Relaxed structures: Fm-3m LaSe(100) on Pbcn AlTaO4(001)

5 cells of LaSe(100) on 2 of AlTaO4(001), with [011] along [100]; the film is strained by +4.7% and +3.7% in the plane and −1.4% along its normal. The learned potential PET-MAD placed the film on the substrate, for up to three pairs of terminations. DFT then relaxed up to 6 Å on each side of the interface, with the rest of the substrate held and the rest of the film rigid, and the same atoms of each slab alone.

The interface (32 Al, 20 La, 128 O, 20 Se and 32 Ta atoms), relaxed in r2SCAN+rVV10:
232
Lattice="4.4625 0 0 0 22.5179 0 0 0 43.2" pbc="T T F"
O 1.744 3.396 6.652
O 0.492 9.025 6.652
O 1.744 14.655 6.652
O 0.492 20.284 6.652
O 1.119 0.545 6.79
O 1.109 6.174 6.791
O 1.119 11.804 6.79
O 1.109 17.433 6.791
Al 2.145 4.87 7.601
Al 0.086 10.501 7.6
Al 2.145 16.129 7.601
Al 0.086 21.759 7.6
Ta 2.061 1.855 7.668
Ta 0.169 7.485 7.668
Ta 2.061 13.114 7.668
Ta 0.169 18.744 7.668
O 3.493 0.641 8.278
O 3.2 6.27 8.278
O 3.493 11.9 8.278
O 3.2 17.529 8.278
O 3.365 3.549 8.443
O 3.328 9.179 8.44
O 3.365 14.808 8.443
O 3.328 20.438 8.44
O 1.022 2.076 9.213
O 1.209 4.95 9.185
O 1.209 7.707 9.214
O 1.023 10.581 9.183
O 1.022 13.335 9.213
O 1.209 16.209 9.185
O 1.209 18.966 9.214
O 1.023 21.84 9.183
Al 4.437 0.712 9.965
Ta 4.416 3.757 10.015
Al 2.254 6.342 9.966
Ta 2.278 9.386 10.013
Al 4.437 11.97 9.965
Ta 4.416 15.016 10.015
Al 2.254 17.601 9.966
Ta 2.278 20.645 10.013
O 3.459 2.095 10.773
O 3.277 5.021 10.824
O 3.236 7.724 10.772
O 3.417 10.649 10.823
O 3.459 13.354 10.773
O 3.277 16.28 10.824
O 3.236 18.983 10.772
O 3.417 21.908 10.823
O 1.04 0.651 11.541
O 1.191 6.28 11.543
O 1.04 11.909 11.541
O 1.191 17.539 11.543
O 1.25 3.51 11.574
O 0.983 9.14 11.575
O 1.25 14.769 11.574
O 0.983 20.399 11.575
Ta 2.231 1.894 12.375
Al 2.231 4.899 12.375
Ta 0 7.524 12.375
Al 0 10.529 12.375
Ta 2.231 13.153 12.375
Al 2.231 16.158 12.375
Ta 0 18.782 12.375
Al 0 21.788 12.375
O 3.424 0.643 13.199
O 3.242 3.522 13.175
O 3.27 6.272 13.199
O 3.452 9.151 13.175
O 3.424 11.902 13.199
O 3.242 14.78 13.175
O 3.27 17.531 13.199
O 3.452 20.41 13.175
O 1.01 2.108 13.949
O 1.193 4.987 13.925
O 1.221 7.737 13.949
O 1.039 10.616 13.925
O 1.01 13.367 13.949
O 1.193 16.246 13.925
O 1.221 18.996 13.949
O 1.039 21.875 13.925
Al 0 0.73 14.749
Ta 0 3.735 14.749
Al 2.231 6.36 14.749
Ta 2.231 9.365 14.749
Al 0 11.989 14.749
Ta 0 14.994 14.749
Al 2.231 17.619 14.749
Ta 2.231 20.624 14.749
O 3.452 2.108 15.549
O 3.242 7.737 15.549
O 3.452 13.367 15.549
O 3.242 18.996 15.549
O 3.27 4.987 15.573
O 3.424 10.616 15.573
O 3.27 16.246 15.573
O 3.424 21.875 15.573
O 1.039 0.643 16.299
O 1.221 3.522 16.323
O 1.193 6.272 16.299
O 1.01 9.151 16.323
O 1.039 11.902 16.299
O 1.221 14.78 16.323
O 1.193 17.531 16.299
O 1.01 20.41 16.323
Ta 2.231 1.894 17.123
Al 2.231 4.899 17.123
Ta 0 7.524 17.123
Al 0 10.529 17.123
Ta 2.231 13.153 17.123
Al 2.231 16.158 17.123
Ta 0 18.782 17.123
Al 0 21.788 17.123
O 3.424 0.643 17.948
O 3.242 3.522 17.923
O 3.27 6.272 17.948
O 3.452 9.151 17.923
O 3.424 11.902 17.948
O 3.242 14.78 17.923
O 3.27 17.531 17.948
O 3.452 20.41 17.923
O 1.01 2.108 18.698
O 1.193 4.987 18.674
O 1.221 7.737 18.698
O 1.039 10.616 18.674
O 1.01 13.367 18.698
O 1.193 16.246 18.674
O 1.221 18.996 18.698
O 1.039 21.875 18.674
Al 0 0.73 19.498
Ta 0 3.735 19.498
Al 2.231 6.36 19.498
Ta 2.231 9.365 19.498
Al 0 11.989 19.498
Ta 0 14.994 19.498
Al 2.231 17.619 19.498
Ta 2.231 20.624 19.498
O 3.459 2.119 20.308
O 3.265 4.986 20.322
O 3.224 7.752 20.305
O 3.421 10.613 20.338
O 3.464 13.37 20.29
O 3.269 16.234 20.341
O 3.243 18.997 20.31
O 3.425 21.877 20.34
O 1.029 0.628 21.057
O 1.214 3.538 21.122
O 1.188 6.262 21.056
O 1.004 9.168 21.131
O 1.029 11.871 21.058
O 1.217 14.798 21.136
O 1.209 17.523 21.076
O 1.04 20.422 21.103
Ta 2.195 13.153 21.825
Ta 2.183 1.887 21.864
Al 2.214 4.929 21.856
Ta 0.04 7.553 21.875
Al 4.457 10.533 21.893
Al 2.217 16.195 21.909
Ta 0.019 18.797 21.881
Al 0.01 21.807 21.893
O 3.415 0.692 22.711
O 3.261 3.567 22.652
O 3.286 6.278 22.665
O 3.42 9.174 22.73
O 3.419 11.917 22.666
O 3.263 14.797 22.665
O 3.293 17.518 22.719
O 3.506 20.422 22.669
O 1.09 2.124 23.504
O 1.273 4.996 23.533
O 1.154 7.714 23.517
O 1.096 13.338 23.477
O 1.15 18.949 23.528
O 0.972 21.933 23.521
O 0.989 10.61 23.556
O 1.276 16.225 23.619
Ta 4.349 3.791 24.15
Al 2.323 6.362 24.179
Al 4.401 11.998 24.167
Ta 4.373 14.934 24.17
Ta 2.253 20.618 24.154
Al 4.38 0.737 24.271
Ta 2.312 9.367 24.286
Al 2.365 17.634 24.285
O 3.396 5.122 25.096
O 3.352 10.77 25.123
O 3.042 19.076 25.122
O 3.376 21.919 25.061
O 3.819 2.232 25.207
O 2.934 7.738 25.192
O 3.802 13.375 25.184
O 3.373 16.266 25.159
La 3.431 20.524 27.101
La 3.488 6.916 27.313
Se 1.152 9.4 27.275
La 3.339 11.813 27.265
Se 1.175 4.704 27.419
Se 1.151 0.335 27.46
La 3.345 2.489 27.51
Se 1.19 14.008 27.5
La 3.377 16.157 27.547
Se 1.129 18.262 27.493
Se 3.4 7.086 30.346
Se 3.39 11.599 30.336
Se 3.379 20.582 30.319
La 1.168 9.348 30.441
La 1.153 0.285 30.487
Se 3.388 2.551 30.464
La 1.161 4.809 30.494
La 1.149 13.868 30.514
Se 3.384 16.111 30.489
La 1.154 18.358 30.506
Se 1.156 0.325 33.435
Se 1.156 4.828 33.435
Se 1.156 9.332 33.435
Se 1.156 13.835 33.435
Se 1.156 18.339 33.435
La 3.39 2.578 33.467
La 3.39 7.081 33.467
La 3.39 11.585 33.467
La 3.39 16.088 33.467
La 3.39 20.592 33.467
La 1.157 0.324 36.292
La 1.157 4.828 36.292
La 1.157 9.332 36.292
La 1.157 13.835 36.292
La 1.157 18.339 36.292
Se 3.391 2.575 36.559
Se 3.391 7.078 36.559
Se 3.391 11.582 36.559
Se 3.391 16.085 36.559
Se 3.391 20.589 36.559

The strained slab of Fm-3m LaSe(100) alone (20 La and 20 Se atoms), relaxed in r2SCAN+rVV10:
40
Lattice="4.4625 0 0 0 22.5179 0 0 0 22.4" pbc="T T F"
Se 1.154 0.308 6.559
Se 1.154 4.811 6.559
Se 1.154 9.315 6.559
Se 1.154 13.818 6.559
Se 1.154 18.322 6.559
La 3.385 2.56 6.844
La 3.385 7.063 6.844
La 3.385 11.567 6.844
La 3.385 16.07 6.844
La 3.385 20.574 6.844
La 1.153 0.308 9.671
Se 3.384 2.56 9.715
La 1.153 4.812 9.671
Se 3.384 7.064 9.715
La 1.153 9.315 9.671
Se 3.384 11.567 9.715
La 1.153 13.819 9.671
Se 3.384 16.071 9.715
La 1.153 18.323 9.671
Se 3.384 20.574 9.715
Se 1.152 0.308 12.675
La 3.385 2.561 12.707
Se 1.152 4.811 12.675
La 3.385 7.064 12.707
Se 1.152 9.315 12.675
La 3.385 11.568 12.707
Se 1.152 13.818 12.675
La 3.385 16.071 12.707
Se 1.152 18.322 12.675
La 3.385 20.575 12.707
La 1.153 0.307 15.533
La 1.153 4.811 15.533
La 1.153 9.315 15.533
La 1.153 13.818 15.533
La 1.153 18.322 15.533
Se 3.386 2.558 15.799
Se 3.386 7.061 15.799
Se 3.386 11.565 15.799
Se 3.386 16.068 15.799
Se 3.386 20.572 15.799
